Relaxed surfaces of AlSiTe3 (P-31m)

Miller indices refer to the conventional cell with roughly a = 6.8 Å, c = 7.0 Å. A slab's termination, or an adsorbate's site, needn't be the most stable one. Unless it was free, the lattice is the bulk crystal's, which may come from another functional.

A (0001) slab (4 Al, 4 Si and 12 Te atoms), relaxed in r2SCAN+D4:
20
Lattice="6.863 0 0 -3.4315 5.9435 0 0 0 25.0007" pbc="T T F"
Te 4.431 0 7.131
Te 1.216 2.106 7.131
Te -2.216 3.838 7.131
Si 0 0 7.757
Al 3.431 1.981 8.897
Al 0 3.962 8.897
Si 0 0 10.037
Te 2.429 0 10.666
Te -1.214 2.104 10.666
Te 2.217 3.84 10.666
Te 4.434 0 14.335
Te 1.214 2.104 14.335
Te -2.217 3.84 14.335
Si 0 0 14.964
Al 3.431 1.981 16.103
Al 0 3.962 16.103
Si 0 0 17.243
Te 2.432 0 17.87
Te -1.216 2.106 17.87
Te 2.216 3.838 17.87

A (10-13) slab (10 Al, 10 Si and 30 Te atoms), relaxed in r2SCAN+D4:
50
Lattice="6.863 0 0 3.4315 19.2316 0 0 0 28.0221" pbc="T T F"
Te 8.393 17.892 7.258
Te 4.684 15.664 7.748
Si 7.062 16.132 8.457
Te 8.179 13.879 8.732
Al 3.471 17.655 9.06
Te 4.689 12.178 9.347
Te 7.892 10.259 10.138
Te 5.404 19.072 10.228
Al 3.458 14.496 10.331
Si 6.732 16.967 10.555
Si 3.461 10.471 10.732
Te 4.668 8.284 10.935
Al 6.883 12.755 11.032
Te 9.116 17.101 11.378
Te 1.225 6.69 11.585
Te 5.604 15.161 11.917
Te 4.431 4.734 12.369
Al 6.875 9.078 12.524
Te 9.084 13.511 12.647
Si 3.44 11.322 12.848
Si 6.863 4.973 12.954
Te 1.21 2.785 13.162
Al 3.442 7.228 13.27
Te 5.872 11.586 13.412
Te 4.635 1.194 13.802
Te 2.228 9.606 14.22
Te 4.422 18.446 14.61
Al 3.421 3.572 14.753
Te 5.653 8.015 14.86
Si 6.863 5.827 15.068
Si 6.854 18.71 15.174
Te 8.074 16.521 15.375
Al 6.851 1.723 15.498
Te 2.432 6.066 15.653
Te 4.691 14.871 16.106
Te 5.638 4.111 16.437
Te 8.041 12.931 16.644
Al 3.412 17.277 16.99
Te 2.195 2.516 17.087
Si 3.402 0.329 17.29
Si 3.562 13.065 17.468
Al 6.836 15.536 17.691
Te 4.891 10.96 17.794
Te 5.834 0.541 17.884
Te 5.606 17.855 18.675
Al 6.824 12.377 18.962
Te 8.979 16.153 19.29
Si 3.232 13.9 19.565
Te 5.611 14.368 20.275
Te 8.765 12.14 20.764
